Relaxed structures from a DFT study of Mo(CH3NCH2)(N(CH3)2)3 adsorbed on Mo(110) precovered with 9.1 C per nm²

They can include metastable forms and reference structures, such as a clean host or a free molecule. Learned potentials proposed many of the starting structures, and made any amorphous part.

A slab (C24H23Mo101N4), relaxed in rev-vdW-DF2 with the first 50 atoms held:
152
Lattice="13.6343 0 0 -4.5448 12.8545 0 0 0 27.5" pbc="T T F"
Mo 0 0 6
Mo 2.727 0 6
Mo 5.454 0 6
Mo 8.181 0 6
Mo 10.907 0 6
Mo -0.909 2.571 6
Mo 1.818 2.571 6
Mo 4.545 2.571 6
Mo 7.272 2.571 6
Mo 9.998 2.571 6
Mo -1.818 5.142 6
Mo 0.909 5.142 6
Mo 3.636 5.142 6
Mo 6.363 5.142 6
Mo 9.089 5.142 6
Mo -2.727 7.713 6
Mo 0 7.713 6
Mo 2.727 7.713 6
Mo 5.454 7.713 6
Mo 8.181 7.713 6
Mo -3.636 10.284 6
Mo -0.909 10.284 6
Mo 1.818 10.284 6
Mo 4.545 10.284 6
Mo 7.272 10.284 6
Mo 0.909 1.286 8.226
Mo 3.636 1.286 8.226
Mo 6.363 1.286 8.226
Mo 9.089 1.286 8.226
Mo 11.816 1.286 8.226
Mo 0 3.856 8.226
Mo 2.727 3.856 8.226
Mo 5.454 3.856 8.226
Mo 8.181 3.856 8.226
Mo 10.907 3.856 8.226
Mo -0.909 6.427 8.226
Mo 1.818 6.427 8.226
Mo 4.545 6.427 8.226
Mo 7.272 6.427 8.226
Mo 9.999 6.427 8.226
Mo -1.818 8.998 8.226
Mo 0.909 8.998 8.226
Mo 3.636 8.998 8.226
Mo 6.363 8.998 8.226
Mo 9.089 8.998 8.226
Mo -2.727 11.569 8.226
Mo 0 11.569 8.226
Mo 2.727 11.569 8.226
Mo 5.454 11.569 8.226
Mo 8.181 11.569 8.226
Mo -0.915 2.631 10.375
Mo 1.795 2.58 10.375
Mo 0.933 5.147 10.356
Mo 9.131 5.173 10.45
Mo 0.106 7.74 10.393
Mo 8.141 7.661 10.411
Mo -1.018 10.232 10.38
Mo 4.547 10.226 10.376
Mo 7.26 10.302 10.388
Mo 0.84 12.777 10.399
Mo 2.718 0.013 10.466
Mo 8.145 0.013 10.464
Mo 0.037 0.062 10.543
Mo 4.543 2.475 10.538
Mo 7.288 2.584 10.511
Mo 10.028 2.611 10.484
Mo 3.659 5.092 10.536
Mo 6.39 5.133 10.52
Mo -1.805 5.248 10.48
Mo 5.471 7.648 10.451
Mo 2.821 7.713 10.483
Mo -2.741 7.757 10.51
Mo 1.852 10.325 10.502
Mo 6.33 12.848 10.49
Mo 9.922 10.303 10.586
C -0.478 8.974 12.136
C 3.367 9.598 12.098
Mo 0.083 4.004 12.537
Mo 8.786 8.745 12.549
Mo 9.141 1.377 12.616
Mo 12.049 1.491 12.611
Mo 5.525 3.89 12.616
Mo 1.883 6.025 12.647
Mo -0.801 6.732 12.573
Mo 6.276 9.097 12.57
Mo -0.199 11.223 12.597
Mo 4.944 11.324 12.643
Mo 7.919 11.509 12.623
C 3.362 12.594 12.608
C 0.079 0.421 12.679
Mo 6.174 0.933 12.664
C 4.394 2.085 12.749
Mo 11.096 3.994 12.687
Mo 8.44 4.159 12.711
Mo 1.489 8.776 12.722
Mo 2.629 3.088 12.756
C 3.626 4.851 12.798
Mo 4.484 6.683 12.772
C 7.319 2.563 12.853
Mo 10.071 6.492 12.936
C 6.236 12.817 12.897
Mo 7.109 6.577 13.018
C 9.737 10.46 13.032
Mo -2.839 12.139 12.976
Mo -2.235 9.146 13.087
Mo 2.314 11.13 13.504
C 2.741 7.488 13.806
C 12.576 2.976 13.875
C 8.564 5.695 14.003
C -2.142 7.406 13.996
C 5.709 7.816 14.023
C 0.811 12.379 14.046
Mo 3.755 0.742 14.131
Mo 0.768 1.813 14.146
Mo 3.954 9.001 14.091
C 1.878 0.064 14.809
H 5.818 2.726 15.464
H 4.199 3.45 15.705
H -3.493 11.089 16.027
N 4.328 1.36 16.121
C 4.915 2.717 16.103
H -0.351 4.222 16.088
N 0.51 2.297 16.225
H 12.032 2.143 16.254
H 1.419 4.213 16.268
H 12.886 0.582 16.394
Mo 2.253 1.073 16.45
H 6.247 0.544 16.483
C 0.492 3.723 16.594
C 12.906 1.639 16.701
H -2.043 10.27 16.665
H 0.355 12.294 16.829
C 5.227 0.482 16.897
C -2.883 10.943 16.924
H 5.237 3.014 17.117
N -2.392 12.22 17.445
H 0.374 3.845 17.686
H -3.491 10.433 17.694
H 12.827 1.692 17.8
H 5.254 0.8 17.956
H 3.693 3.61 18.166
N 2.3 2.133 18.525
H -0.938 11.207 18.589
C -1.725 11.973 18.723
C 2.97 3.181 18.857
H 3.296 0.021 19.119
H 0.845 0.756 19.209
C 1.291 1.706 19.515
H -2.434 11.578 19.474
H 0.497 2.465 19.585
H 2.817 3.681 19.824
H 1.748 1.589 20.51

A slab (C24H23Mo101N4), relaxed in rev-vdW-DF2 with the first 50 atoms held:
152
Lattice="13.6343 0 0 -4.5448 12.8545 0 0 0 27.5" pbc="T T F"
Mo 0 0 6
Mo 2.727 0 6
Mo 5.454 0 6
Mo 8.181 0 6
Mo 10.907 0 6
Mo -0.909 2.571 6
Mo 1.818 2.571 6
Mo 4.545 2.571 6
Mo 7.272 2.571 6
Mo 9.998 2.571 6
Mo -1.818 5.142 6
Mo 0.909 5.142 6
Mo 3.636 5.142 6
Mo 6.363 5.142 6
Mo 9.089 5.142 6
Mo -2.727 7.713 6
Mo 0 7.713 6
Mo 2.727 7.713 6
Mo 5.454 7.713 6
Mo 8.181 7.713 6
Mo -3.636 10.284 6
Mo -0.909 10.284 6
Mo 1.818 10.284 6
Mo 4.545 10.284 6
Mo 7.272 10.284 6
Mo 0.909 1.286 8.226
Mo 3.636 1.286 8.226
Mo 6.363 1.286 8.226
Mo 9.089 1.286 8.226
Mo 11.816 1.286 8.226
Mo 0 3.856 8.226
Mo 2.727 3.856 8.226
Mo 5.454 3.856 8.226
Mo 8.181 3.856 8.226
Mo 10.907 3.856 8.226
Mo -0.909 6.427 8.226
Mo 1.818 6.427 8.226
Mo 4.545 6.427 8.226
Mo 7.272 6.427 8.226
Mo 9.999 6.427 8.226
Mo -1.818 8.998 8.226
Mo 0.909 8.998 8.226
Mo 3.636 8.998 8.226
Mo 6.363 8.998 8.226
Mo 9.089 8.998 8.226
Mo -2.727 11.569 8.226
Mo 0 11.569 8.226
Mo 2.727 11.569 8.226
Mo 5.454 11.569 8.226
Mo 8.181 11.569 8.226
Mo -0.914 2.631 10.374
Mo 1.796 2.58 10.375
Mo 0.934 5.149 10.355
Mo 9.131 5.174 10.449
Mo 0.106 7.74 10.393
Mo 8.141 7.662 10.412
Mo -1.018 10.232 10.378
Mo 4.547 10.226 10.376
Mo 7.261 10.302 10.388
Mo 0.84 12.777 10.398
Mo 2.717 0.013 10.471
Mo 8.145 0.013 10.464
Mo 0.038 0.061 10.544
Mo 4.542 2.475 10.538
Mo 7.288 2.585 10.51
Mo 10.028 2.611 10.483
Mo 3.659 5.092 10.537
Mo 6.39 5.133 10.52
Mo -1.805 5.249 10.479
Mo 5.472 7.648 10.451
Mo 2.821 7.714 10.484
Mo -2.742 7.758 10.51
Mo 1.85 10.325 10.502
Mo 6.33 12.848 10.49
Mo 9.923 10.304 10.588
C -0.481 8.974 12.135
C 3.367 9.595 12.095
Mo 0.082 4.006 12.533
Mo 8.787 8.747 12.55
Mo 9.142 1.377 12.614
Mo 12.049 1.491 12.609
Mo 5.526 3.891 12.616
Mo 1.884 6.025 12.647
Mo -0.801 6.733 12.573
Mo 6.277 9.098 12.57
Mo -0.203 11.223 12.597
Mo 4.944 11.324 12.642
Mo 7.919 11.509 12.624
C 3.364 12.594 12.607
C 0.079 0.423 12.68
Mo 6.176 0.933 12.661
C 4.396 2.086 12.749
Mo 11.094 3.996 12.684
Mo 8.439 4.16 12.711
Mo 1.487 8.775 12.722
Mo 2.63 3.091 12.758
C 3.627 4.852 12.8
Mo 4.484 6.684 12.772
C 7.319 2.563 12.853
Mo 10.071 6.494 12.936
C 6.236 12.817 12.896
Mo 7.109 6.579 13.018
C 9.736 10.461 13.039
Mo -2.842 12.141 12.991
Mo -2.235 9.147 13.091
Mo 2.315 11.128 13.498
C 2.74 7.489 13.807
C 12.569 2.978 13.87
C 8.563 5.695 14.003
C -2.142 7.405 13.996
C 5.709 7.818 14.023
C 0.813 12.377 14.041
Mo 3.759 0.743 14.131
Mo 0.766 1.822 14.145
Mo 3.953 9.002 14.09
C 1.877 0.085 14.819
H 5.934 2.624 15.507
H 4.341 3.427 15.659
H -0.389 4.252 16.03
N 4.353 1.343 16.117
C 5.003 2.67 16.104
H -3.554 11.175 16.091
N 0.512 2.351 16.213
H 1.381 4.287 16.203
H 12.038 2.165 16.275
H 12.918 0.621 16.448
Mo 2.264 1.135 16.438
H 6.231 0.441 16.487
C 0.467 3.785 16.545
C 12.926 1.687 16.723
H -2.135 10.335 16.769
H 0.288 12.255 16.835
C 5.208 0.427 16.899
C -2.956 11.04 16.998
H 5.289 2.971 17.128
N -2.432 12.319 17.48
H 0.347 3.932 17.634
H 12.863 1.773 17.822
H -3.586 10.575 17.78
H 3.61 3.833 17.891
H 5.247 0.748 17.957
N 2.343 2.308 18.457
C 2.936 3.433 18.648
H -1.024 11.295 18.673
C -1.779 12.097 18.77
H 3.279 0.142 19.127
H 0.851 1.021 19.228
C 1.405 1.915 19.528
H -2.507 11.766 19.534
H 2.764 4.032 19.553
H 0.692 2.729 19.731
H 1.956 1.694 20.454

A slab (C24H23Mo101N4), relaxed in rev-vdW-DF2 with the first 50 atoms held:
152
Lattice="13.6343 0 0 -4.5448 12.8545 0 0 0 27.5" pbc="T T F"
Mo 0 0 6
Mo 2.727 0 6
Mo 5.454 0 6
Mo 8.181 0 6
Mo 10.907 0 6
Mo -0.909 2.571 6
Mo 1.818 2.571 6
Mo 4.545 2.571 6
Mo 7.272 2.571 6
Mo 9.998 2.571 6
Mo -1.818 5.142 6
Mo 0.909 5.142 6
Mo 3.636 5.142 6
Mo 6.363 5.142 6
Mo 9.089 5.142 6
Mo -2.727 7.713 6
Mo 0 7.713 6
Mo 2.727 7.713 6
Mo 5.454 7.713 6
Mo 8.181 7.713 6
Mo -3.636 10.284 6
Mo -0.909 10.284 6
Mo 1.818 10.284 6
Mo 4.545 10.284 6
Mo 7.272 10.284 6
Mo 0.909 1.286 8.226
Mo 3.636 1.286 8.226
Mo 6.363 1.286 8.226
Mo 9.089 1.286 8.226
Mo 11.816 1.286 8.226
Mo 0 3.856 8.226
Mo 2.727 3.856 8.226
Mo 5.454 3.856 8.226
Mo 8.181 3.856 8.226
Mo 10.907 3.856 8.226
Mo -0.909 6.427 8.226
Mo 1.818 6.427 8.226
Mo 4.545 6.427 8.226
Mo 7.272 6.427 8.226
Mo 9.999 6.427 8.226
Mo -1.818 8.998 8.226
Mo 0.909 8.998 8.226
Mo 3.636 8.998 8.226
Mo 6.363 8.998 8.226
Mo 9.089 8.998 8.226
Mo -2.727 11.569 8.226
Mo 0 11.569 8.226
Mo 2.727 11.569 8.226
Mo 5.454 11.569 8.226
Mo 8.181 11.569 8.226
Mo -0.916 2.633 10.38
Mo 1.795 2.591 10.371
Mo 0.926 5.147 10.352
Mo 0.107 7.737 10.393
Mo 8.141 7.665 10.412
Mo -1.016 10.233 10.38
Mo 4.547 10.23 10.377
Mo 7.258 10.304 10.388
Mo 0.843 12.775 10.402
Mo 2.723 0.011 10.465
Mo 8.141 0.015 10.468
Mo 0.034 0.068 10.535
Mo 4.545 2.472 10.532
Mo 7.289 2.584 10.512
Mo 10.029 2.614 10.488
Mo 3.655 5.087 10.53
Mo 6.386 5.133 10.521
Mo -1.807 5.244 10.488
Mo 9.132 5.176 10.451
Mo 5.468 7.647 10.452
Mo 2.817 7.699 10.476
Mo -2.74 7.759 10.51
Mo 1.861 10.316 10.503
Mo 6.327 12.852 10.491
Mo 9.92 10.307 10.592
C -0.489 8.965 12.129
C 3.369 9.63 12.117
Mo 9.138 1.39 12.62
Mo 12.076 1.497 12.625
Mo 5.514 3.88 12.614
Mo 0.087 3.981 12.55
Mo 1.866 6.04 12.627
Mo -0.805 6.733 12.579
Mo 8.783 8.754 12.552
Mo 6.272 9.101 12.567
Mo -0.189 11.21 12.6
Mo 4.946 11.336 12.644
Mo 7.923 11.52 12.616
C 3.363 12.604 12.613
C 0.107 0.455 12.653
Mo 6.168 0.94 12.678
C 4.375 2.073 12.738
Mo 2.605 3.08 12.73
Mo 11.085 4 12.706
Mo 8.432 4.164 12.708
Mo 1.484 8.789 12.717
C 3.599 4.831 12.784
Mo 4.478 6.661 12.772
C 7.308 2.568 12.86
Mo 10.069 6.499 12.934
C 6.243 12.834 12.882
Mo 7.108 6.585 13.003
C 9.742 10.475 12.996
Mo -2.842 12.167 12.959
Mo -2.236 9.159 13.091
Mo 2.309 11.144 13.512
C 2.738 7.488 13.787
C 12.552 2.993 13.904
C 8.562 5.702 13.995
C -2.142 7.416 13.996
C 5.698 7.81 14.01
Mo 3.723 0.715 14.101
Mo 3.949 8.996 14.084
C 0.797 12.397 14.057
Mo 0.716 1.824 14.271
C 1.824 0.039 14.869
H 3.847 3.38 15.399
H -1.819 10.666 15.545
H 5.55 2.967 15.712
H 2.438 4.491 15.809
N 4.169 1.408 16.128
C -0.206 2.626 16.129
C 4.515 2.845 16.079
N 1.172 2.805 16.188
H -0.831 3.524 16.151
H 0.758 4.883 16.177
H 6.227 1.026 16.446
C 1.585 4.2 16.426
H -0.356 10.41 16.529
Mo 2.169 0.778 16.581
H 12.99 1.743 16.602
C -1.442 10.633 16.575
H 0.611 12.508 16.817
C 5.255 0.739 16.881
H 4.453 3.301 17.085
H -1.924 9.794 17.112
N -1.696 11.888 17.256
H 1.848 4.342 17.491
H 9.3 11.557 17.605
H 5.242 1.053 17.941
N 0.798 0.678 18.049
H 7.964 12.639 18.075
C 9.025 12.385 18.271
C -1.376 11.764 18.673
H 1.213 2.59 18.849
H -0.309 11.506 18.81
H -0.506 2.114 18.94
C 0.536 1.738 19.003
H -1.969 10.952 19.134
H -1.576 12.698 19.214
H 9.083 12.035 19.321
H 0.686 1.371 20.038

A slab (C24H23Mo101N4), relaxed in rev-vdW-DF2 with the first 50 atoms held:
152
Lattice="13.6343 0 0 -4.5448 12.8545 0 0 0 27.5" pbc="T T F"
Mo 0 0 6
Mo 2.727 0 6
Mo 5.454 0 6
Mo 8.181 0 6
Mo 10.907 0 6
Mo -0.909 2.571 6
Mo 1.818 2.571 6
Mo 4.545 2.571 6
Mo 7.272 2.571 6
Mo 9.998 2.571 6
Mo -1.818 5.142 6
Mo 0.909 5.142 6
Mo 3.636 5.142 6
Mo 6.363 5.142 6
Mo 9.089 5.142 6
Mo -2.727 7.713 6
Mo 0 7.713 6
Mo 2.727 7.713 6
Mo 5.454 7.713 6
Mo 8.181 7.713 6
Mo -3.636 10.284 6
Mo -0.909 10.284 6
Mo 1.818 10.284 6
Mo 4.545 10.284 6
Mo 7.272 10.284 6
Mo 0.909 1.286 8.226
Mo 3.636 1.286 8.226
Mo 6.363 1.286 8.226
Mo 9.089 1.286 8.226
Mo 11.816 1.286 8.226
Mo 0 3.856 8.226
Mo 2.727 3.856 8.226
Mo 5.454 3.856 8.226
Mo 8.181 3.856 8.226
Mo 10.907 3.856 8.226
Mo -0.909 6.427 8.226
Mo 1.818 6.427 8.226
Mo 4.545 6.427 8.226
Mo 7.272 6.427 8.226
Mo 9.999 6.427 8.226
Mo -1.818 8.998 8.226
Mo 0.909 8.998 8.226
Mo 3.636 8.998 8.226
Mo 6.363 8.998 8.226
Mo 9.089 8.998 8.226
Mo -2.727 11.569 8.226
Mo 0 11.569 8.226
Mo 2.727 11.569 8.226
Mo 5.454 11.569 8.226
Mo 8.181 11.569 8.226
Mo 0.144 7.636 10.295
Mo 2.706 0.017 10.424
Mo 1.788 2.569 10.37
Mo 12.705 2.62 10.371
Mo 0.94 5.123 10.38
Mo 5.483 7.66 10.423
Mo 8.157 7.676 10.428
Mo -0.967 10.237 10.445
Mo 4.537 10.234 10.377
Mo 7.256 10.293 10.406
Mo 0.835 12.808 10.396
Mo 8.135 0.023 10.466
Mo 0.023 0.067 10.543
Mo 4.536 2.488 10.542
Mo 7.282 2.599 10.514
Mo 10.011 2.61 10.483
Mo 3.647 5.072 10.52
Mo 6.386 5.146 10.535
Mo -1.82 5.211 10.476
Mo 9.134 5.199 10.456
Mo 1.808 10.326 10.489
Mo 6.316 12.848 10.499
Mo 2.821 7.706 10.568
Mo -2.695 7.78 10.566
Mo 9.932 10.337 10.605
C -0.946 8.521 11.772
C 3.243 9.821 12.057
Mo 9.107 1.396 12.628
Mo 12.019 1.486 12.611
Mo 0.047 3.935 12.555
Mo 5.495 3.873 12.628
Mo -0.872 6.607 12.646
Mo 8.822 8.764 12.57
Mo 1.097 8.918 12.57
Mo 6.248 9.105 12.593
Mo -0.261 11.504 12.614
Mo 7.917 11.517 12.628
C 3.328 12.609 12.615
C 0.066 0.451 12.684
Mo 6.151 0.974 12.692
C 4.365 2.093 12.745
Mo 11.062 3.997 12.693
Mo 8.415 4.205 12.715
Mo 1.794 5.909 12.664
Mo 4.485 6.636 12.675
Mo 4.899 11.346 12.654
Mo 2.595 3.068 12.765
C 7.301 2.6 12.882
C 3.58 4.836 12.877
C 2.718 7.69 12.904
C 6.213 12.818 12.899
Mo 10.065 6.508 13.028
Mo 7.111 6.665 13.016
C 9.78 10.492 13.011
Mo -2.838 12.201 13.017
Mo -2.148 9.215 13.148
Mo 2.199 11.181 13.504
C 12.502 2.956 13.904
Mo 3.834 9.044 13.893
C 8.528 5.713 14.028
C 5.577 7.781 13.998
C -2.1 7.475 14.064
C 0.791 12.486 14.146
Mo 3.724 0.845 14.236
Mo 0.706 1.817 14.202
C 1.864 0.11 14.861
H 5.733 2.82 15.547
H 4.105 3.525 15.789
H -3.505 11.111 16.046
H -0.451 4.216 16.142
N 4.267 1.441 16.233
C 4.833 2.807 16.192
H 11.949 2.13 16.282
N 0.426 2.298 16.283
H 1.318 4.22 16.345
H 12.813 0.573 16.411
Mo 2.189 1.11 16.531
H 6.196 0.66 16.612
C 12.821 1.626 16.734
C 0.39 3.722 16.657
H -2.051 10.309 16.698
H 0.319 12.388 16.949
C 5.174 0.582 17.019
C -2.908 10.963 16.951
H 5.16 3.125 17.199
N -2.449 12.242 17.497
H 0.26 3.84 17.748
H -3.52 10.432 17.703
H 12.728 1.66 17.832
H 5.187 0.901 18.078
H 3.666 3.559 18.334
N 2.204 2.13 18.61
H -1.008 11.232 18.662
C -1.808 11.986 18.787
C 2.915 3.134 18.997
H 3.193 0.035 19.206
H 0.751 0.74 19.272
H -2.529 11.572 19.517
C 1.162 1.71 19.567
H 0.347 2.449 19.57
H 2.771 3.595 19.984
H 1.57 1.639 20.586
